Relaxed structures from a DFT study of SiH3SiH2 adsorbed on Si-terminated Mo5Si3(110)

They can include metastable forms and reference structures, such as a clean host or a free molecule. Learned potentials proposed many of the starting structures, and made any amorphous part.

A slab (H5Mo30Si26), relaxed in rev-vdW-DF2 with the first 21 atoms held:
61
Lattice="10.0396 0 0 -0.743 10.012 0 0 0 25" pbc="T T F"
Si 9.141 0.834 6
Si 7.344 2.503 6
Si 5.547 4.172 6
Si 3.75 5.84 6
Si 1.953 7.509 6
Si 0.156 9.178 6
Mo 6.842 0.161 7.01
Mo 1.4 1.508 7.01
Mo 3.248 3.498 7.01
Mo 7.846 4.845 7.01
Mo -0.346 6.835 7.01
Mo 4.251 8.183 7.01
Si 4.121 0.834 7.129
Si 0.527 4.172 7.129
Si 6.973 7.509 7.129
Mo 8.93 2.409 8.058
Mo 5.758 2.597 8.058
Mo 5.335 5.746 8.058
Mo 2.164 5.935 8.058
Mo 1.741 9.083 8.058
Mo 8.61 9.272 8.058
Mo 5.016 0.01 9.421
Si 7.463 0.828 9.408
Si 0.786 0.851 9.406
Mo 3.235 1.666 9.416
Si 3.883 4.175 9.373
Si 7.223 4.178 9.382
Mo -0.359 4.992 9.431
Mo 7.859 6.697 9.435
Si 0.272 7.505 9.374
Si 3.642 7.509 9.379
Mo 1.411 3.351 9.451
Mo 6.093 8.345 9.457
Mo 8.96 2.392 10.731
Mo 5.773 2.586 10.735
Mo 5.345 5.794 10.729
Mo 2.158 5.924 10.727
Mo 1.725 9.084 10.708
Mo 8.581 9.305 10.746
Si 4.086 0.859 11.708
Mo 3.294 3.573 11.727
Mo 7.869 4.886 11.731
Mo -0.37 6.81 11.728
Si 0.533 4.162 11.825
Si 6.966 7.533 11.832
Mo 4.196 8.184 11.818
Mo 6.79 0.208 11.952
Mo 1.499 1.489 12.004
Si 5.574 4.198 12.74
Si 1.912 7.502 12.739
Si 0.136 9.12 12.748
Si 9.153 0.851 12.81
Si 7.41 2.59 12.754
Si 3.763 5.837 12.807
H 6.307 0.469 13.748
H 1.623 2.014 13.697
Si 4.232 9.531 13.902
Si 3.061 1.087 14.196
H 3.659 2.32 14.811
H 2.299 0.386 15.291
H 4.577 9.041 15.288

A slab (H5Mo30Si26), relaxed in rev-vdW-DF2 with the first 21 atoms held:
61
Lattice="10.0396 0 0 -0.743 10.012 0 0 0 25" pbc="T T F"
Si 9.141 0.834 6
Si 7.344 2.503 6
Si 5.547 4.172 6
Si 3.75 5.84 6
Si 1.953 7.509 6
Si 0.156 9.178 6
Mo 6.842 0.161 7.01
Mo 1.4 1.508 7.01
Mo 3.248 3.498 7.01
Mo 7.846 4.845 7.01
Mo -0.346 6.835 7.01
Mo 4.251 8.183 7.01
Si 4.121 0.834 7.129
Si 0.527 4.172 7.129
Si 6.973 7.509 7.129
Mo 8.93 2.409 8.058
Mo 5.758 2.597 8.058
Mo 5.335 5.746 8.058
Mo 2.164 5.935 8.058
Mo 1.741 9.083 8.058
Mo 8.61 9.272 8.058
Mo 4.999 0.01 9.417
Si 0.773 0.845 9.374
Si 7.461 0.855 9.377
Mo 3.237 1.654 9.427
Mo 1.412 3.362 9.43
Si 3.886 4.162 9.381
Si 7.23 4.182 9.424
Mo 7.865 6.684 9.445
Si 0.277 7.489 9.395
Si 3.624 7.499 9.375
Mo 6.089 8.329 9.399
Mo -0.36 4.99 9.451
Mo 5.36 5.741 10.732
Mo 1.749 9.084 10.712
Mo 8.612 9.245 10.702
Mo 8.932 2.441 10.763
Mo 5.753 2.593 10.759
Mo 2.117 5.947 10.751
Mo 6.823 0.051 11.693
Mo 1.416 1.556 11.714
Mo 3.204 3.495 11.722
Mo 4.273 8.182 11.714
Si 4.12 0.83 11.815
Si 0.511 4.182 11.825
Si 6.943 7.502 11.772
Mo -0.333 6.913 11.91
Mo 7.855 4.838 11.98
Si 9.136 0.775 12.7
Si 3.743 5.836 12.738
Si 7.24 2.3 12.805
Si 5.488 4.178 12.77
Si 2.014 7.543 12.815
Si 0.237 9.282 12.753
H 9.331 7.571 13.546
Si 8.525 6.155 14.075
Si 8.138 3.675 14.387
H 9.497 3.197 14.798
H 7.446 6.936 14.764
H 9.492 5.783 15.172
H 7.282 3.957 15.581

A slab (H5Mo30Si26), relaxed in rev-vdW-DF2 with the first 21 atoms held:
61
Lattice="10.0396 0 0 -0.743 10.012 0 0 0 25" pbc="T T F"
Si 9.141 0.834 6
Si 7.344 2.503 6
Si 5.547 4.172 6
Si 3.75 5.84 6
Si 1.953 7.509 6
Si 0.156 9.178 6
Mo 6.842 0.161 7.01
Mo 1.4 1.508 7.01
Mo 3.248 3.498 7.01
Mo 7.846 4.845 7.01
Mo -0.346 6.835 7.01
Mo 4.251 8.183 7.01
Si 4.121 0.834 7.129
Si 0.527 4.172 7.129
Si 6.973 7.509 7.129
Mo 8.93 2.409 8.058
Mo 5.758 2.597 8.058
Mo 5.335 5.746 8.058
Mo 2.164 5.935 8.058
Mo 1.741 9.083 8.058
Mo 8.61 9.272 8.058
Mo 5.002 0.014 9.426
Si 0.774 0.833 9.379
Si 7.467 0.836 9.379
Mo 3.238 1.652 9.427
Mo 1.407 3.35 9.421
Si 3.875 4.171 9.378
Si 7.229 4.182 9.401
Mo 7.859 6.684 9.45
Si 0.271 7.499 9.389
Si 3.625 7.507 9.379
Mo 6.088 8.328 9.416
Mo -0.362 4.994 9.453
Mo 8.922 2.442 10.738
Mo 5.757 2.592 10.717
Mo 5.367 5.743 10.737
Mo 2.139 5.924 10.73
Mo 1.741 9.082 10.717
Mo 8.598 9.249 10.73
Mo 6.828 0.134 11.725
Mo 1.4 1.512 11.731
Mo 3.22 3.479 11.722
Mo 4.257 8.183 11.731
Si 4.119 0.83 11.832
Si 0.545 4.15 11.81
Si 6.943 7.531 11.8
Mo 7.832 4.833 11.939
Mo -0.327 6.863 11.859
Si 9.136 0.834 12.735
Si 3.75 5.832 12.734
Si 7.309 2.442 12.779
Si 5.484 4.128 12.77
Si 1.991 7.517 12.775
Si 0.161 9.211 12.771
H 7.88 4.9 13.799
Si 8.846 6.179 14.088
H 7.858 7.03 14.843
H 1.095 4.151 14.97
Si 0.215 5.144 15.661
H 1.078 6.199 16.28
H 9.494 4.448 16.743

A slab (H5Mo30Si26), relaxed in rev-vdW-DF2 with the first 21 atoms held:
61
Lattice="10.0396 0 0 -0.743 10.012 0 0 0 25" pbc="T T F"
Si 9.141 0.834 6
Si 7.344 2.503 6
Si 5.547 4.172 6
Si 3.75 5.84 6
Si 1.953 7.509 6
Si 0.156 9.178 6
Mo 6.842 0.161 7.01
Mo 1.4 1.508 7.01
Mo 3.248 3.498 7.01
Mo 7.846 4.845 7.01
Mo -0.346 6.835 7.01
Mo 4.251 8.183 7.01
Si 4.121 0.834 7.129
Si 0.527 4.172 7.129
Si 6.973 7.509 7.129
Mo 8.93 2.409 8.058
Mo 5.758 2.597 8.058
Mo 5.335 5.746 8.058
Mo 2.164 5.935 8.058
Mo 1.741 9.083 8.058
Mo 8.61 9.272 8.058
Mo 5.004 0.01 9.425
Si 0.787 0.845 9.396
Si 7.467 0.834 9.372
Mo 3.231 1.649 9.446
Mo 1.412 3.348 9.434
Si 3.883 4.169 9.368
Si 7.223 4.18 9.389
Si 0.271 7.509 9.38
Si 3.63 7.508 9.377
Mo 6.091 8.327 9.427
Mo -0.361 4.995 9.453
Mo 7.862 6.684 9.451
Mo 8.924 2.412 10.739
Mo 5.751 2.59 10.724
Mo 5.378 5.736 10.74
Mo 2.145 5.915 10.723
Mo 1.727 9.083 10.728
Mo 8.624 9.267 10.723
Mo 6.799 0.109 11.706
Mo 3.306 3.522 11.704
Mo 4.258 8.183 11.723
Si 4.112 0.827 11.819
Si 0.548 4.143 11.811
Mo -0.305 6.862 11.818
Si 6.975 7.509 11.818
Mo 1.397 1.534 11.948
Mo 7.817 4.815 11.9
Si 9.07 0.788 12.745
Si 7.296 2.415 12.748
Si 3.749 5.851 12.737
Si 5.504 4.143 12.824
Si 1.995 7.529 12.765
Si 0.132 9.175 12.813
H 1.805 1.582 13.702
H 8.1 4.716 13.728
Si 9.587 5.4 13.754
Si 1.015 3.111 13.971
H 2.108 3.706 14.802
H -0.108 2.659 14.869
H -0.4 5.479 15.254

A slab (H5Mo30Si26), relaxed in rev-vdW-DF2 with the first 21 atoms held:
61
Lattice="10.0396 0 0 -0.743 10.012 0 0 0 25" pbc="T T F"
Si 9.141 0.834 6
Si 7.344 2.503 6
Si 5.547 4.172 6
Si 3.75 5.84 6
Si 1.953 7.509 6
Si 0.156 9.178 6
Mo 6.842 0.161 7.01
Mo 1.4 1.508 7.01
Mo 3.248 3.498 7.01
Mo 7.846 4.845 7.01
Mo -0.346 6.835 7.01
Mo 4.251 8.183 7.01
Si 4.121 0.834 7.129
Si 0.527 4.172 7.129
Si 6.973 7.509 7.129
Mo 8.93 2.409 8.058
Mo 5.758 2.597 8.058
Mo 5.335 5.746 8.058
Mo 2.164 5.935 8.058
Mo 1.741 9.083 8.058
Mo 8.61 9.272 8.058
Mo 5.002 0.014 9.426
Si 0.774 0.833 9.379
Si 7.467 0.836 9.379
Mo 3.238 1.653 9.427
Mo 1.407 3.351 9.421
Si 3.875 4.171 9.378
Si 7.229 4.183 9.401
Mo 7.859 6.684 9.449
Si 0.272 7.499 9.389
Si 3.625 7.507 9.379
Mo 6.088 8.328 9.416
Mo -0.362 4.994 9.453
Mo 8.922 2.443 10.738
Mo 5.757 2.592 10.717
Mo 5.367 5.743 10.737
Mo 2.139 5.925 10.731
Mo 1.742 9.083 10.717
Mo 8.599 9.25 10.73
Mo 6.828 0.135 11.725
Mo 1.4 1.513 11.731
Mo 3.22 3.48 11.722
Mo 4.257 8.183 11.73
Si 4.119 0.83 11.832
Si 0.545 4.151 11.812
Si 6.943 7.531 11.799
Mo 7.834 4.832 11.939
Mo -0.328 6.864 11.857
Si 9.137 0.834 12.735
Si 3.75 5.833 12.733
Si 7.309 2.442 12.779
Si 5.484 4.129 12.77
Si 1.991 7.517 12.775
Si 0.161 9.211 12.771
H 7.891 4.895 13.8
Si 8.836 6.19 14.085
H 7.836 7.035 14.831
H 1.15 4.247 14.987
Si 0.225 5.204 15.669
H 1.038 6.295 16.293
H 9.523 4.478 16.746
